Relaxed structures from a DFT study of the etch step NF3(g) → 3 F (each on 1 Zr) + N (on 1 N and 2 Zr) (NF3 breaking its N-F bond) on bare ZrN(100)

They can include metastable forms and reference structures, such as a clean host or a free molecule. Learned potentials proposed many of the starting structures, and made any amorphous part.

A slab (F3N53Zr52), relaxed in r2SCAN+rVV10 with the first 52 atoms held:
108
Lattice="11.6696 0 0 0 11.6696 0 0 0 25" pbc="T T F"
N 0 0 6
Zr 2.244 0.449 6
N 4.488 0.898 6
Zr 6.732 1.347 6
N 8.977 1.795 6
Zr 11.221 2.244 6
N 1.795 2.693 6
Zr 4.04 3.142 6
N 6.284 3.591 6
Zr 8.528 4.04 6
N 10.772 4.488 6
Zr 1.347 4.937 6
N 3.591 5.386 6
Zr 5.835 5.835 6
N 8.079 6.284 6
Zr 10.323 6.732 6
N 0.898 7.181 6
Zr 3.142 7.63 6
N 5.386 8.079 6
Zr 7.63 8.528 6
N 9.874 8.977 6
Zr 0.449 9.425 6
N 2.693 9.874 6
Zr 4.937 10.323 6
N 7.181 10.772 6
Zr 9.425 11.221 6
Zr 0 0 8.289
N 2.244 0.449 8.289
Zr 4.488 0.898 8.289
N 6.732 1.347 8.289
Zr 8.977 1.795 8.289
N 11.221 2.244 8.289
Zr 1.795 2.693 8.289
N 4.04 3.142 8.289
Zr 6.284 3.591 8.289
N 8.528 4.04 8.289
Zr 10.772 4.488 8.289
N 1.347 4.937 8.289
Zr 3.591 5.386 8.289
N 5.835 5.835 8.289
Zr 8.079 6.284 8.289
N 10.323 6.732 8.289
Zr 0.898 7.181 8.289
N 3.142 7.63 8.289
Zr 5.386 8.079 8.289
N 7.63 8.528 8.289
Zr 9.874 8.977 8.289
N 0.449 9.425 8.289
Zr 2.693 9.874 8.289
N 4.937 10.323 8.289
Zr 7.181 10.772 8.289
N 9.425 11.221 8.289
Zr 7.665 8.508 10.519
Zr 9.429 11.204 10.537
Zr 2.226 0.447 10.589
N 4.478 0.885 10.597
Zr 6.716 1.361 10.566
N 8.967 1.803 10.628
Zr 11.22 2.233 10.588
N 1.785 2.7 10.612
Zr 4.032 3.138 10.596
N 6.285 3.607 10.609
Zr 8.523 4.084 10.559
N 10.768 4.497 10.631
Zr 1.337 4.952 10.569
N 3.598 5.391 10.627
Zr 5.865 5.85 10.574
Zr 10.315 6.755 10.586
Zr 3.129 7.621 10.557
Zr 0.44 9.395 10.552
N 2.692 9.869 10.629
Zr 4.939 10.32 10.551
N 8.091 6.282 10.66
N 0.896 7.172 10.661
N 5.386 8.079 10.67
N 9.892 8.989 10.711
N 7.176 10.781 10.654
N 11.658 11.651 10.699
N 7.684 8.51 12.592
N 0.51 9.36 12.739
N 9.323 11.281 12.728
Zr 4.48 0.917 12.768
Zr 8.95 1.802 12.766
Zr 1.794 2.671 12.784
Zr 6.271 3.603 12.771
N 8.531 4.054 12.834
Zr 10.774 4.474 12.781
Zr 3.594 5.367 12.778
Zr 2.698 9.874 12.769
N 2.206 0.42 12.935
N 6.726 1.33 12.914
N 11.198 2.222 12.932
N 4.032 3.146 12.95
N 1.349 4.928 12.864
N 5.851 5.855 12.879
N 10.324 6.768 12.875
N 3.195 7.636 12.854
Zr 5.415 8.092 12.866
N 4.918 10.327 12.87
Zr 7.172 10.755 12.864
Zr 11.63 11.627 12.933
Zr 9.887 9.06 13.026
Zr 0.899 7.179 13.054
Zr 8.098 6.304 13.195
N 7.557 8.763 13.964
F 10.83 10.468 14.599
F 0.975 7.194 15
F 8.151 5.861 15.083

A slab (F3N53Zr52), relaxed in r2SCAN+rVV10 with the first 52 atoms held:
108
Lattice="11.6696 0 0 0 11.6696 0 0 0 25" pbc="T T F"
N 0 0 6
Zr 2.244 0.449 6
N 4.488 0.898 6
Zr 6.732 1.347 6
N 8.977 1.795 6
Zr 11.221 2.244 6
N 1.795 2.693 6
Zr 4.04 3.142 6
N 6.284 3.591 6
Zr 8.528 4.04 6
N 10.772 4.488 6
Zr 1.347 4.937 6
N 3.591 5.386 6
Zr 5.835 5.835 6
N 8.079 6.284 6
Zr 10.323 6.732 6
N 0.898 7.181 6
Zr 3.142 7.63 6
N 5.386 8.079 6
Zr 7.63 8.528 6
N 9.874 8.977 6
Zr 0.449 9.425 6
N 2.693 9.874 6
Zr 4.937 10.323 6
N 7.181 10.772 6
Zr 9.425 11.221 6
Zr 0 0 8.289
N 2.244 0.449 8.289
Zr 4.488 0.898 8.289
N 6.732 1.347 8.289
Zr 8.977 1.795 8.289
N 11.221 2.244 8.289
Zr 1.795 2.693 8.289
N 4.04 3.142 8.289
Zr 6.284 3.591 8.289
N 8.528 4.04 8.289
Zr 10.772 4.488 8.289
N 1.347 4.937 8.289
Zr 3.591 5.386 8.289
N 5.835 5.835 8.289
Zr 8.079 6.284 8.289
N 10.323 6.732 8.289
Zr 0.898 7.181 8.289
N 3.142 7.63 8.289
Zr 5.386 8.079 8.289
N 7.63 8.528 8.289
Zr 9.874 8.977 8.289
N 0.449 9.425 8.289
Zr 2.693 9.874 8.289
N 4.937 10.323 8.289
Zr 7.181 10.772 8.289
N 9.425 11.221 8.289
Zr 6.75 1.346 10.549
Zr 2.242 0.448 10.576
N 4.5 0.9 10.609
N 8.976 1.784 10.634
Zr 11.205 2.238 10.58
N 1.789 2.689 10.601
Zr 4.038 3.146 10.581
N 6.286 3.587 10.623
Zr 8.533 4.028 10.583
N 10.768 4.497 10.621
Zr 1.345 4.933 10.583
N 3.591 5.389 10.601
Zr 5.836 5.841 10.583
N 8.081 6.287 10.618
Zr 10.315 6.753 10.569
N 0.894 7.182 10.613
Zr 3.145 7.634 10.583
N 5.402 8.084 10.614
Zr 7.653 8.544 10.574
Zr 0.425 9.421 10.57
N 2.683 9.874 10.61
Zr 4.948 10.321 10.585
Zr 9.424 11.206 10.573
N 11.663 11.666 10.62
N 9.875 8.977 10.66
N 7.185 10.777 10.656
Zr 0.014 0.009 12.78
Zr 4.474 0.9 12.77
N 6.699 1.359 12.763
Zr 1.796 2.697 12.774
Zr 6.283 3.59 12.793
Zr 10.774 4.473 12.783
Zr 3.594 5.388 12.777
Zr 8.073 6.275 12.778
Zr 0.911 7.175 12.776
Zr 5.378 8.08 12.78
Zr 2.709 9.877 12.773
N 9.446 11.205 12.818
N 2.241 0.447 12.922
Zr 8.967 1.793 12.898
N 11.219 2.237 12.921
N 4.043 3.14 12.921
N 8.524 4.04 12.915
N 1.342 4.939 12.925
N 5.839 5.839 12.925
N 10.325 6.727 12.859
N 3.14 7.633 12.928
N 7.634 8.539 12.873
N 0.456 9.426 12.861
N 4.947 10.334 12.929
Zr 7.176 10.791 12.87
Zr 9.879 8.976 13.071
F 9.92 8.937 15.02
F 7.553 11.598 15.02
N 8.398 1.227 15.104
F 7.383 2.153 15.472
